Relaxed surfaces of Hf15N28Y12 (R3m)

Miller indices refer to the conventional cell with roughly a = 6.5 Å, c = 56.9 Å. A slab's termination, or an adsorbate's site, needn't be the most stable one. Unless it was free, the lattice is the bulk crystal's, which may come from another functional.

A (10-17) slab (45 Hf, 84 N and 36 Y atoms), relaxed in r2SCAN with the first 55 atoms held:
165
Lattice="6.5714 0 0 -3.2857 23.1526 0 0 0 27.2039" pbc="T T F"
N 0 3.519 12.347
N 3.286 3.524 12.347
Y 1.671 8.457 12.343
Y 4.901 8.457 12.343
N 0 10.177 12.317
N 0 13.317 12.312
Y 1.643 1.743 12.432
Y 4.928 1.743 12.432
Hf 1.649 5.073 12.421
Hf 4.922 5.073 12.421
Hf 1.669 11.692 12.433
Hf 4.902 11.692 12.433
N 3.286 13.297 12.448
N 0 20.003 12.385
N 3.286 20.005 12.383
N 0 6.637 12.501
N 3.286 6.646 12.473
N 3.286 10.197 12.466
Hf -1.607 14.872 12.528
Hf 1.607 14.872 12.528
N 3.286 16.443 12.537
Y -1.64 18.232 12.464
Y 1.64 18.232 12.464
Hf -1.642 21.559 12.453
Hf 1.642 21.559 12.453
N 0 23.117 12.52
N 3.286 23.117 12.521
N 0 16.429 12.571
N 1.758 11.714 14.633
N 4.813 11.714 14.633
N 1.645 5.153 14.675
N 4.926 5.153 14.675
Hf 0 6.717 14.739
Hf 3.286 6.698 14.743
Y 0 10.117 14.714
Hf 3.286 13.298 14.726
N -1.642 21.635 14.715
N 1.642 21.635 14.715
Hf 0 0.043 14.78
Hf 3.286 0.038 14.783
Y 0 3.376 14.763
Y 3.286 3.367 14.769
N 1.627 8.254 14.81
N 4.944 8.254 14.81
Y 3.286 9.987 14.765
N -1.73 15.035 14.766
N 1.73 15.035 14.766
Hf 0 16.469 14.808
Hf 3.286 16.58 14.781
Y 0 19.858 14.801
Y 3.286 19.867 14.799
N 1.642 1.596 14.851
N 4.929 1.596 14.851
N -1.626 18.092 14.892
N 1.626 18.092 14.892
N 0 0.264 7.713
N 3.286 0.265 7.719
Y 1.641 5.138 7.711
Y 4.93 5.138 7.711
N 0 6.96 7.682
N 3.286 6.974 7.731
N 3.286 10.094 7.677
N 3.286 16.751 7.747
N 0 3.338 7.786
N 3.286 3.337 7.785
Y -1.644 14.941 7.779
Y 1.644 14.941 7.779
N 0 16.751 7.751
N 0 19.822 7.819
N 3.286 19.82 7.827
Y -1.643 21.603 7.751
Y 1.643 21.603 7.751
Hf 1.643 1.798 7.902
Hf 4.928 1.798 7.902
Hf 1.663 8.498 7.931
Hf 4.908 8.498 7.931
N 0 10.079 7.879
N 0 13.154 7.858
N 3.286 13.156 7.906
Hf -1.644 18.277 7.939
Hf 1.644 18.277 7.939
Hf 1.687 11.622 8.038
Hf 4.884 11.622 8.038
N 1.641 1.873 9.99
N 4.93 1.873 9.99
N 1.534 8.452 9.962
N 5.037 8.452 9.962
N -1.644 18.359 10.028
N 1.644 18.359 10.028
Y 0 0.074 10.124
Y 3.286 0.074 10.125
Hf 0 3.462 10.09
Hf 3.286 3.472 10.088
N 1.657 4.991 10.088
N 4.914 4.991 10.088
Y 0 6.69 10.093
Y 3.286 6.778 10.093
Hf 0 10.068 10.128
N -1.558 11.755 10.109
N 1.558 11.755 10.109
Hf 0 13.355 10.132
Hf 3.286 19.949 10.13
Hf 0 19.956 10.124
N -1.643 21.481 10.125
N 1.643 21.481 10.125
Hf 3.286 13.261 10.178
N -1.659 14.831 10.166
N 1.659 14.831 10.166
Y 0 16.576 10.165
Y 3.286 16.566 10.158
Y -1.611 11.769 16.991
Y 1.611 11.769 16.991
N 3.286 16.568 16.955
N 0 0.119 17.118
N 3.286 0.117 17.108
Hf 1.641 1.64 17.107
Hf 4.93 1.64 17.107
Y 1.644 5.046 17.074
Y 4.928 5.046 17.074
N 0 6.786 17.063
N 3.286 6.788 17.071
Hf 1.642 8.301 17.073
Hf 4.929 8.301 17.073
N 3.286 13.451 17.059
Hf -1.625 14.957 17.089
Hf 1.625 14.957 17.089
N 0 16.557 17.14
Hf -1.687 18.103 17.145
Hf 1.687 18.103 17.145
Y -1.651 21.529 17.108
Y 1.651 21.529 17.108
N 0 3.238 17.206
N 3.286 3.24 17.207
N 0 9.925 17.157
N 3.286 9.922 17.187
N 0 13.435 17.212
N 0 19.734 17.195
N 3.286 19.698 17.244
Hf 0 9.964 19.236
Hf 0 3.321 19.292
Hf 3.286 3.326 19.291
Hf 3.286 10.038 19.254
N -1.489 14.977 19.273
N 1.489 14.977 19.273
Hf 0 16.525 19.254
N -1.53 18.325 19.309
N 1.53 18.325 19.309
Hf 3.286 19.686 19.327
Hf 0 19.809 19.291
N 1.644 1.776 19.407
N 4.927 1.776 19.407
Y 0 6.65 19.443
Y 3.286 6.67 19.445
N 1.633 8.451 19.357
N 4.939 8.451 19.357
N 1.657 11.493 19.415
N 4.914 11.493 19.415
Y 3.286 13.536 19.437
Y 3.286 0.003 19.48
N 1.643 4.846 19.485
N 4.929 4.846 19.485
Y 0 13.273 19.512
N -1.665 21.341 19.497
N 1.665 21.341 19.497
Y 3.286 23.123 19.495

A (10-17) slab (45 Hf, 84 N and 36 Y atoms), relaxed in r2SCAN with the first 55 atoms held:
165
Lattice="6.5714 0 0 -3.2857 23.1526 0 0 0 27.2237" pbc="T T F"
N 1.527 8.45 12.312
N 5.044 8.45 12.312
Y 0 0.103 12.448
Y 3.286 0.112 12.442
N 1.641 1.889 12.354
N 4.931 1.889 12.354
Hf 0 3.434 12.422
Hf 3.286 3.453 12.418
Y 0 6.723 12.445
Y 3.286 6.853 12.393
Hf 0 10.034 12.405
N -1.556 11.771 12.445
N 1.556 11.771 12.445
N -1.644 18.37 12.394
N 1.644 18.37 12.394
N 1.658 4.99 12.489
N 4.913 4.99 12.489
Hf 3.286 13.205 12.487
Hf 0 13.316 12.46
Y 0 16.603 12.478
Y 3.286 16.594 12.481
Hf 0 19.932 12.459
Hf 3.286 19.927 12.462
N -1.642 21.484 12.53
N 1.642 21.484 12.53
N -1.66 14.828 12.571
N 1.66 14.828 12.571
N 0 3.519 14.688
N 3.286 3.524 14.688
Y 1.671 8.457 14.684
Y 4.901 8.457 14.684
N 0 10.177 14.658
N 0 13.317 14.653
N 0 20.003 14.726
N 3.286 20.005 14.724
Y 1.643 1.743 14.773
Y 4.928 1.743 14.773
Hf 1.649 5.073 14.762
Hf 4.922 5.073 14.762
N 0 6.637 14.842
N 3.286 6.646 14.814
N 3.286 10.197 14.807
Hf 1.669 11.692 14.774
Hf 4.902 11.692 14.774
N 3.286 13.297 14.789
Y -1.64 18.232 14.805
Y 1.64 18.232 14.805
Hf -1.642 21.559 14.794
Hf 1.642 21.559 14.794
Hf -1.607 14.872 14.869
Hf 1.607 14.872 14.869
N 0 16.429 14.912
N 3.286 16.443 14.878
N 0 23.117 14.861
N 3.286 23.117 14.862
Y 3.286 3.428 7.677
Y 0 3.656 7.661
N 1.831 5.152 7.747
N 4.74 5.152 7.747
N -1.637 21.783 7.728
N 1.637 21.783 7.728
N 1.622 1.684 7.818
N 4.95 1.684 7.818
Hf 3.286 6.708 7.836
Y 0 13.297 7.793
Y 3.286 13.341 7.816
N -1.644 15.122 7.768
N 1.644 15.122 7.768
N -1.644 18.188 7.835
N 1.644 18.188 7.835
Y 0 19.959 7.768
Y 3.286 19.972 7.761
Hf 3.286 0.124 7.921
Hf 0 0.178 7.914
N 1.735 8.62 7.911
N 4.837 8.62 7.911
Hf 3.286 10.046 7.937
N -1.625 11.601 7.903
N 1.625 11.601 7.903
Hf 0 9.913 7.977
Hf 0 16.65 7.953
Hf 3.286 16.659 7.955
N 3.286 6.897 9.945
N 0 0.247 9.999
N 3.286 0.237 10.004
Y 1.608 5.158 10.036
Y 4.963 5.158 10.036
N 3.286 10.079 9.996
N 0 16.733 10.044
N 3.286 16.736 10.046
Hf 1.637 1.841 10.096
Hf 4.935 1.841 10.096
N 3.286 3.349 10.111
N 0 3.382 10.058
Hf 1.605 8.408 10.131
Hf 4.966 8.408 10.131
N 0 10.024 10.096
Hf -1.642 18.319 10.14
Hf 1.642 18.319 10.14
N 0 19.845 10.141
N 3.286 19.851 10.138
Y -1.645 21.595 10.138
Y 1.645 21.595 10.138
N 0 6.927 10.171
Hf 1.669 11.641 10.224
Hf 4.903 11.641 10.224
N 0 13.181 10.159
N 3.286 13.179 10.203
Y -1.646 14.941 10.171
Y 1.646 14.941 10.171
Y 0 10.156 17.037
Hf 0 0.003 17.119
Hf 3.286 0.005 17.119
Y 0 3.409 17.081
Y 3.286 3.402 17.089
N 1.642 5.154 17.081
N 4.929 5.154 17.081
Hf 0 6.679 17.075
Hf 3.286 6.663 17.073
Y 3.286 10.01 17.091
N 1.75 11.719 17.051
N 4.822 11.719 17.051
Hf 3.286 13.263 17.056
N -1.711 14.999 17.118
N 1.711 14.999 17.118
Hf 0 16.481 17.096
Hf 3.286 16.586 17.075
Y 0 19.887 17.119
Y 3.286 19.896 17.116
N -1.641 21.636 17.117
N 1.641 21.636 17.117
N 1.642 1.6 17.22
N 4.929 1.6 17.22
N 1.627 8.26 17.197
N 4.944 8.26 17.197
N -1.632 18.101 17.23
N 1.632 18.101 17.23
Hf -1.6 14.919 19.206
Hf 1.6 14.919 19.206
Hf 1.643 1.68 19.305
Hf 4.928 1.68 19.305
Hf 1.636 8.35 19.281
Hf 4.936 8.35 19.281
N 3.286 13.437 19.308
Hf -1.639 18.135 19.32
Hf 1.639 18.135 19.32
N 0 0.131 19.422
N 3.286 0.131 19.415
N 0 6.81 19.391
N 3.286 6.801 19.379
N 0 9.879 19.424
Y -1.62 11.725 19.403
Y 1.62 11.725 19.403
N 0 16.547 19.383
N 3.286 16.526 19.362
N 0 3.205 19.491
N 3.286 3.204 19.498
Y 1.644 5.021 19.458
Y 4.928 5.021 19.458
N 3.286 9.859 19.474
N 3.286 19.648 19.533
N 0 19.654 19.525
Y -1.644 21.493 19.492
Y 1.644 21.493 19.492
N 0 13.498 19.623

A (1 0 -1 10) slab (45 Hf, 84 N and 36 Y atoms), relaxed in r2SCAN with the first 59 atoms held:
165
Lattice="6.5714 0 0 0 26.8248 0 0 0 27.3712" pbc="T T F"
N 1.627 5.714 11.694
N 4.944 5.714 11.694
Y 1.646 19.157 11.674
Y 4.926 19.157 11.674
Hf 0 4.188 11.891
Hf 3.286 4.17 11.899
N 1.645 2.637 12.1
N 4.926 2.637 12.1
N 0 17.408 12.056
N 3.286 17.4 12.092
Hf 1.679 15.859 12.321
Hf 4.893 15.859 12.321
N 3.286 14.29 12.378
Y 0 0.902 12.496
Y 3.286 0.893 12.503
N 0 14.294 12.516
Hf 1.616 12.71 12.779
Hf 4.955 12.71 12.779
N 3.286 11.199 12.928
N 1.642 25.988 12.892
N 4.929 25.988 12.892
N 0 11.244 13.072
Hf 0 24.447 13.092
Hf 3.286 24.443 13.096
Y 1.615 9.51 13.253
Y 4.957 9.51 13.253
N 1.644 22.899 13.299
N 4.928 22.899 13.299
N 0 7.748 13.696
N 3.286 7.745 13.725
Y 0 21.173 13.689
Y 3.286 21.164 13.693
Hf 1.637 6.19 13.919
Hf 4.935 6.19 13.919
N 3.286 4.647 14.115
N 0 4.652 14.114
N 1.66 19.441 14.089
N 4.911 19.441 14.089
Hf 0 17.932 14.242
Hf 3.286 17.827 14.289
Y 1.642 2.913 14.507
Y 4.929 2.913 14.507
N 1.556 16.408 14.496
N 5.015 16.408 14.496
Hf 0 14.69 14.759
N 0 1.177 14.903
N 3.286 1.177 14.904
N 1.527 13.115 14.942
N 5.044 13.115 14.942
Hf 1.642 26.456 15.108
Hf 4.929 26.456 15.108
Y 3.286 11.556 15.299
N 0 24.912 15.312
N 3.286 24.913 15.309
Y 0 11.437 15.373
N 1.658 9.738 15.718
N 4.913 9.738 15.718
Y 1.64 23.181 15.697
Y 4.931 23.181 15.697
Y 4.961 14.709 7.555
N 1.644 1.439 7.86
N 4.929 1.436 7.857
Hf 0.001 0.188 8.028
Hf 3.285 0.189 8.028
N 3.413 13.228 8.114
N 6.508 13.249 8.193
N 1.644 25.342 8.162
N 4.93 25.342 8.177
N 0.03 10.265 8.399
Y 0.003 23.669 8.439
Y 3.287 23.667 8.437
Hf 1.641 11.939 8.453
N 3.272 10.307 8.614
Hf 5.006 11.749 8.589
N 4.929 21.944 8.848
Hf 4.934 8.728 8.928
Hf 1.607 8.811 8.919
N 1.646 21.952 8.858
N 3.289 7.215 8.953
N 6.566 7.233 9.004
Hf 3.291 20.458 9.215
Hf 6.568 20.453 9.217
Y 1.645 5.494 9.267
Y 4.928 5.473 9.277
N 1.648 18.933 9.294
N 4.932 18.964 9.35
Y 0.014 17.182 9.548
Y 3.295 17.205 9.537
N 0.001 3.77 9.702
N 3.285 3.766 9.704
Hf 1.643 2.246 9.751
Hf 4.928 2.24 9.751
N 4.95 15.386 9.913
N 0 0.626 10.096
N 3.287 0.625 10.096
N 1.627 15.466 10.118
Hf 3.264 13.991 10.19
Hf 0.03 13.924 10.27
N 1.738 12.384 10.473
N 4.84 12.362 10.55
Y 1.643 25.674 10.521
Y 4.929 25.678 10.525
Hf 3.262 10.702 10.829
N 0.001 23.967 10.81
N 3.286 23.969 10.809
N 1.739 9.09 10.923
N 4.812 9.076 10.92
Hf 1.646 22.465 11.101
Hf 4.928 22.465 11.103
N 0.003 20.887 11.254
N 3.285 20.885 11.263
Y 3.279 7.388 11.392
Y 0 7.482 11.369
Hf 0.001 8.155 15.877
Hf 3.284 8.165 15.871
N 0 21.414 16.129
N 3.284 21.447 16.067
N 1.642 6.676 16.196
N 4.93 6.677 16.188
Hf 1.588 19.829 16.274
Hf 4.981 19.826 16.277
N 6.569 18.271 16.385
Y 0.011 4.953 16.461
Y 3.276 4.96 16.458
N 3.283 18.306 16.535
Hf 1.665 16.68 16.759
Hf 4.903 16.678 16.759
N 1.642 3.189 16.942
N 4.929 3.226 16.885
Hf 0.026 1.57 17.137
Hf 3.259 1.574 17.133
N 6.568 15.236 17.053
N 1.644 0.058 17.285
N 3.284 15.205 17.278
Y 1.641 13.459 17.38
Y 4.927 13.461 17.376
N 4.93 0.125 17.464
N 6.569 11.644 17.686
N 3.284 11.674 17.658
Hf 1.649 10.163 17.779
Hf 4.921 10.174 17.775
Y 6.571 25.122 17.846
Y 3.281 25.161 17.815
N 4.957 23.355 18.007
N 0.001 8.667 18.141
N 3.284 8.677 18.14
Hf 3.287 21.882 18.12
N 1.622 23.39 18.051
Hf 6.563 21.745 18.183
N 1.759 20.405 18.382
N 4.813 20.408 18.387
Y 4.928 6.996 18.524
Y 1.643 6.948 18.55
Hf 3.28 18.745 18.597
N 0.015 5.225 18.846
Hf 4.928 3.766 18.887
N 3.269 5.227 18.852
N 1.825 17.217 18.919
N 4.743 17.216 18.91
Hf 1.643 3.573 18.978
N 3.382 2.27 19.251
N 6.475 2.268 19.251
Y 0 16.169 19.442
Y 3.285 15.662 19.495
Y 4.926 0.774 19.798

A (1 0 -1 10) slab (45 Hf, 84 N and 36 Y atoms), relaxed in r2SCAN with the first 60 atoms held:
165
Lattice="6.5714 0 0 0 26.8248 0 0 0 27.1198" pbc="T T F"
N 1.556 5.682 11.411
N 5.015 5.682 11.411
Y 1.642 19.012 11.422
Y 4.929 19.012 11.422
Hf 0 3.964 11.674
N 0 17.275 11.818
N 3.286 17.275 11.819
N 1.527 2.388 11.857
N 5.044 2.388 11.857
Hf 1.642 15.729 12.023
Hf 4.929 15.729 12.023
Y 3.286 0.83 12.215
N 0 14.185 12.227
N 3.286 14.186 12.224
Y 0 0.71 12.288
Y 1.64 12.455 12.613
Y 4.931 12.455 12.613
N 1.658 25.836 12.633
N 4.913 25.836 12.633
Hf 0 24.293 12.838
Hf 3.286 24.311 12.83
N 0 10.698 13.031
N 3.286 10.706 12.995
N 1.641 22.76 13.038
N 4.931 22.76 13.038
N 0 7.588 13.317
Hf 1.607 9.157 13.26
Hf 4.964 9.157 13.26
Y 0 21.016 13.442
Y 3.286 21.025 13.435
N 3.286 7.592 13.454
Hf 1.669 6.009 13.718
Hf 4.902 6.009 13.718
N 1.643 19.287 13.83
N 4.928 19.287 13.83
N 0 4.497 13.867
N 3.286 4.542 14.01
Hf 0 17.741 14.034
Hf 3.286 17.745 14.031
Y 1.671 2.808 14.192
Y 4.901 2.808 14.192
N 1.642 16.197 14.238
N 4.929 16.197 14.238
N 3.286 1.046 14.635
Y 0 14.462 14.632
Y 3.286 14.471 14.628
N 0 1.043 14.664
Hf 1.649 26.313 14.857
Hf 4.922 26.313 14.857
N 1.626 12.739 15.028
N 4.946 12.739 15.028
N 0 24.77 15.054
N 3.286 24.774 15.053
Hf 0 11.125 15.227
Hf 3.286 11.23 15.181
N 1.73 9.706 15.435
N 4.842 9.706 15.435
Y 1.643 23.036 15.446
Y 4.928 23.036 15.446
Hf 3.286 7.988 15.697
Hf 3.286 26.402 7.659
N 1.832 25.085 7.893
N 4.739 25.085 7.893
N 0 12.978 7.981
N 3.286 12.975 7.976
Y 0 23.572 8.144
Hf 1.642 11.736 8.152
Hf 4.929 11.736 8.152
Y 3.286 23.339 8.217
N 0 10.048 8.29
N 3.286 10.05 8.306
Y 1.641 8.388 8.552
Y 4.93 8.388 8.552
N 1.609 21.757 8.595
N 4.962 21.757 8.595
N 0 6.663 8.979
N 3.286 6.667 9.027
Hf 3.286 20.239 8.978
Hf 0 20.304 8.961
N 1.65 18.747 9.053
N 4.922 18.747 9.053
N 3.286 3.639 9.33
Hf 1.696 5.174 9.407
Hf 4.875 5.174 9.407
Y 0 17.003 9.397
Y 3.286 16.991 9.406
N 0 3.632 9.479
N 3.286 0.523 9.609
Hf 1.621 2.119 9.803
Hf 4.95 2.119 9.803
N 1.641 15.301 9.819
N 4.931 15.301 9.819
N 0 0.604 9.938
Hf 0 13.787 9.88
Hf 3.286 13.78 9.883
N 1.644 12.163 10.216
N 4.928 12.163 10.216
Y 1.605 25.614 10.175
Y 4.967 25.614 10.175
N 0 23.846 10.518
N 3.286 23.818 10.572
Y 0 10.413 10.661
Y 3.286 10.404 10.654
Hf 1.634 22.33 10.846
Hf 4.938 22.33 10.846
N 1.657 8.693 10.924
N 4.914 8.693 10.924
N 0 20.737 10.997
N 3.286 20.729 11.002
Hf 0 7.236 11.177
Hf 3.286 7.16 11.249
N 0 21.292 15.871
N 3.286 21.292 15.87
N 1.753 6.454 15.955
N 4.819 6.454 15.955
Hf 1.642 19.703 16.022
Hf 4.93 19.703 16.022
Y 0 4.911 16.178
Y 3.286 4.773 16.267
N 0 18.211 16.325
N 3.286 18.21 16.327
Y 1.642 16.492 16.606
Y 4.929 16.492 16.606
N 1.627 3.073 16.662
N 4.944 3.073 16.662
Hf 0 1.447 16.861
Hf 3.286 1.438 16.86
N 0 14.715 17.037
N 3.286 14.716 17.037
N 1.645 26.791 17.131
N 4.926 26.791 17.131
N 0 11.531 17.41
N 3.286 11.511 17.411
Hf 1.643 13.097 17.372
Hf 4.928 13.097 17.372
Hf 1.6 9.931 17.533
Hf 4.972 9.931 17.533
Y 0 24.998 17.569
Y 3.286 24.987 17.58
N 1.644 23.203 17.794
N 4.928 23.203 17.794
N 3.286 8.509 17.87
Hf 0 21.718 17.909
Hf 3.286 21.718 17.909
N 0 8.615 18.182
Y 1.618 6.847 18.264
Y 4.953 6.847 18.264
N 1.642 20.219 18.263
N 4.929 20.219 18.263
N 0 5.084 18.567
N 3.286 5.08 18.63
Hf 1.633 3.562 18.68
Hf 4.939 3.562 18.68
Y 0 18.494 18.697
Y 3.286 18.493 18.692
N 1.642 16.831 18.959
N 4.929 16.831 18.959
N 0 2.094 19.067
N 3.286 2.077 19.051
Hf 0 15.144 19.1
Hf 3.286 15.145 19.099
N 1.644 13.903 19.265
N 4.928 13.903 19.265
Y 1.642 0.493 19.539
Y 4.93 0.493 19.539

A (10-14) slab (30 Hf, 56 N and 24 Y atoms), relaxed in r2SCAN with the first 42 atoms held:
110
Lattice="6.5714 0 0 0 20.4276 0 0 0 25.5482" pbc="T T F"
Hf 1.679 16.058 10.74
Hf 4.893 16.058 10.74
Hf 0 7.594 11.031
Hf 3.286 7.613 11.032
N 0 17.585 11.107
N 3.286 17.564 11.137
Y 1.646 19.344 11.445
Y 4.926 19.344 11.445
N 1.658 9.093 11.451
N 4.913 9.093 11.451
N 0 0.66 11.77
N 3.286 0.658 11.772
Y 0 10.791 11.804
Y 3.286 10.929 11.783
N 1.527 12.502 12.068
N 5.044 12.502 12.068
Hf 1.643 2.158 12.193
Hf 4.928 2.158 12.193
Hf 0 14.023 12.521
N 0 3.659 12.614
N 3.286 3.659 12.613
Y 1.643 5.411 12.934
Y 4.928 5.411 12.934
N 1.556 15.705 12.956
N 5.015 15.705 12.956
N 0 7.159 13.256
N 3.286 7.164 13.257
Hf 3.286 17.091 13.324
Hf 0 17.206 13.323
Hf 1.649 8.655 13.684
Hf 4.922 8.655 13.684
N 1.66 18.653 13.776
N 4.911 18.653 13.776
N 0 10.16 14.118
N 3.286 10.175 14.093
Y 0 20.402 14.091
Y 3.286 20.393 14.091
N 1.644 1.715 14.413
N 4.928 1.715 14.413
Y 1.671 11.968 14.38
Y 4.901 11.968 14.38
N 0 13.649 14.746
Y 1.644 3.383 7.596
Y 4.927 3.383 7.596
N 1.632 13.809 7.928
N 4.94 13.809 7.928
N 0 5.031 8.023
N 3.286 5.033 8.024
Hf 3.286 15.001 8.14
Hf 0 14.996 8.203
Hf 1.642 6.488 8.56
Hf 4.929 6.488 8.56
N 1.642 16.638 8.557
N 4.93 16.638 8.557
N 0 7.992 8.783
N 3.286 7.994 8.789
Y 0 18.267 8.783
Y 3.286 18.27 8.797
Y 1.639 9.724 9.117
Y 4.932 9.724 9.117
N 1.644 19.999 9.199
N 4.927 19.999 9.199
N 0 11.423 9.519
N 3.286 11.451 9.533
Hf 0 1.046 9.587
Hf 3.286 1.048 9.58
Hf 1.65 12.893 9.822
Hf 4.922 12.893 9.822
N 1.644 2.58 9.913
N 4.927 2.58 9.913
N 3.286 14.599 10.17
Y 0 4.262 10.301
Y 3.286 4.259 10.304
N 0 14.545 10.279
N 1.642 6.076 10.599
N 4.929 6.076 10.599
Hf 0 3.184 14.801
Hf 3.286 3.177 14.796
N 3.286 13.577 14.953
Hf 1.662 15.1 15.132
Hf 4.909 15.1 15.132
N 1.642 4.71 15.273
N 4.929 4.71 15.273
N 0 16.716 15.443
N 3.286 16.614 15.573
Y 0 6.582 15.809
Y 3.286 6.559 15.796
N 1.65 8.318 15.893
N 4.921 8.318 15.893
Hf 1.621 18.24 15.899
Hf 4.951 18.24 15.899
Hf 3.286 9.768 16.148
Hf 0 9.839 16.183
N 3.286 19.72 16.296
N 0 19.656 16.365
N 1.615 11.228 16.679
N 4.956 11.228 16.679
Y 1.648 0.989 16.756
Y 4.923 0.989 16.756
N 0 2.61 16.951
N 3.286 2.608 16.968
Y 3.286 12.832 17.137
Y 0 13.129 17.097
N 1.806 14.61 17.31
N 4.766 14.61 17.31
Hf 1.643 4.269 17.359
Hf 4.928 4.269 17.359
Hf 3.286 15.929 17.603
N 0 5.418 17.69
N 3.286 5.419 17.685

A (0001) slab (15 Hf, 28 N and 12 Y atoms), relaxed in r2SCAN with the first 27 atoms held:
55
Lattice="6.5714 0 0 -3.2857 5.691 0 0 0 34.266" pbc="T T F"
Y 0 1.896 13.128
Y 3.286 1.897 13.117
Y -1.643 4.743 13.128
Y 1.643 4.743 13.128
N 1.645 0.95 14.635
N 4.926 0.95 14.635
N 0 3.794 14.63
N 3.286 3.792 14.635
Hf 0 0 15.879
Hf 3.286 0.007 15.861
Hf 1.649 2.842 15.861
Hf 4.922 2.842 15.861
N 0 1.879 17.097
N 3.286 1.897 17.119
N -1.658 4.751 17.097
N 1.658 4.751 17.097
Y 0 3.794 18.542
Y 1.671 0.965 18.678
Y 4.901 0.965 18.678
Y 3.286 3.762 18.678
N -1.527 2.912 20.033
N 1.527 2.912 20.033
N 0 5.558 20.033
N 0 0 20.102
Hf 0 1.928 21.276
Hf -1.616 4.727 21.276
Hf 1.616 4.727 21.276
Y -1.467 2.744 7.797
Y 0.176 5.589 7.797
N 3.377 1.844 9.129
N -1.552 4.69 9.13
N -0.071 1.938 9.29
N 1.572 4.784 9.29
Hf 1.619 0.962 10.261
Hf 3.262 3.808 10.261
Hf 4.961 0.93 10.442
Hf 0.033 3.775 10.441
N 3.26 0.015 11.646
N 1.657 2.837 11.602
N 4.903 2.861 11.646
N -3.271 5.683 11.604
N 0.009 3.789 22.558
N 1.512 0.923 22.698
N 5.036 0.887 22.657
N 3.242 3.92 22.698
Hf 3.222 0.087 23.744
Hf 4.821 2.857 23.744
Hf 1.642 2.846 23.936
Hf 6.566 0.003 24.076
N 3.302 1.887 24.912
N -1.566 4.698 24.938
N -0.137 1.983 25.121
N 1.5 4.818 25.121
Y -0.197 3.907 26.407
Y 4.64 1.115 26.458

A (10-14) slab (30 Hf, 56 N and 24 Y atoms), relaxed in r2SCAN with the first 47 atoms held:
110
Lattice="6.5714 0 0 0 20.4276 0 0 0 27.0298" pbc="T T F"
Y 1.646 3.144 11.423
Y 4.926 3.144 11.423
N 1.658 13.321 11.429
N 4.913 13.321 11.429
N 0 4.888 11.748
N 3.286 4.886 11.75
Y 0 15.019 11.781
Y 3.286 15.157 11.761
N 1.527 16.73 12.046
N 5.044 16.73 12.046
Hf 1.643 6.386 12.171
Hf 4.928 6.386 12.171
Hf 0 18.251 12.498
N 0 7.887 12.592
N 3.286 7.887 12.591
Y 1.643 9.639 12.912
Y 4.928 9.639 12.912
N 1.556 19.933 12.934
N 5.015 19.933 12.934
N 0 11.387 13.234
N 3.286 11.392 13.235
Hf 3.286 0.892 13.302
Hf 0 1.007 13.301
Hf 1.649 12.883 13.661
Hf 4.922 12.883 13.661
N 1.66 2.454 13.754
N 4.911 2.454 13.754
Y 0 4.203 14.069
Y 3.286 4.194 14.069
N 0 14.388 14.096
N 3.286 14.403 14.071
N 1.644 5.943 14.39
N 4.928 5.943 14.39
Y 1.671 16.196 14.358
Y 4.901 16.196 14.358
N 0 17.877 14.724
Hf 0 7.448 14.81
Hf 3.286 7.442 14.812
N 3.286 17.862 14.874
N 1.642 8.943 15.233
N 4.929 8.943 15.233
Hf 1.669 19.325 15.183
Hf 4.902 19.325 15.183
N 0 0.507 15.436
N 3.286 0.456 15.564
Y 0 10.697 15.554
Y 3.286 10.686 15.558
N 1.631 18.073 7.939
N 4.941 18.073 7.939
Hf 3.286 19.275 8.142
Hf 0 19.268 8.212
N 1.642 0.48 8.516
N 4.929 0.48 8.516
Y 0 2.095 8.76
Y 3.286 2.103 8.761
Y 1.64 14.063 9.095
Y 4.931 14.063 9.095
N 1.646 3.874 9.151
N 4.926 3.874 9.151
N 0 15.665 9.511
N 3.286 15.696 9.535
Hf 0 5.305 9.683
Hf 3.286 5.307 9.679
Hf 1.656 17.182 9.837
Hf 4.915 17.182 9.837
N 1.644 6.815 9.925
N 4.927 6.815 9.925
N 3.286 18.87 10.176
Y 0 8.552 10.266
Y 3.286 8.554 10.263
N 0 18.81 10.294
N 1.64 10.296 10.659
N 4.931 10.296 10.659
Hf 1.687 20.34 10.768
Hf 4.884 20.34 10.768
N 0 1.424 11.025
N 3.286 1.413 11.035
Hf 0 11.75 11.055
Hf 3.286 11.771 11.063
Hf 1.62 2.079 15.886
Hf 4.952 2.079 15.886
N 1.642 12.414 15.951
N 4.929 12.414 15.951
N 3.286 3.563 16.285
Hf 0 13.928 16.278
Hf 3.286 13.879 16.284
N 0 3.49 16.357
Y 1.648 5.268 16.711
Y 4.924 5.268 16.711
N 1.631 15.407 16.758
N 4.941 15.407 16.758
N 0 7.007 17.053
N 3.286 7.003 17.053
Y 3.286 17.147 17.235
Hf 1.642 8.514 17.295
Hf 4.93 8.514 17.295
N 1.815 18.948 17.294
N 4.756 18.948 17.294
Y 0 17.497 17.439
Hf 3.286 20.257 17.614
N 0 9.943 17.825
N 3.286 9.942 17.832
Y 1.643 11.705 18.232
Y 4.929 11.705 18.232
N 3.286 13.298 18.443
N 0 13.322 18.467
Hf 1.625 14.973 18.849
Hf 4.946 14.973 18.849
N 3.286 16.075 19.194
N 0 16.155 19.189
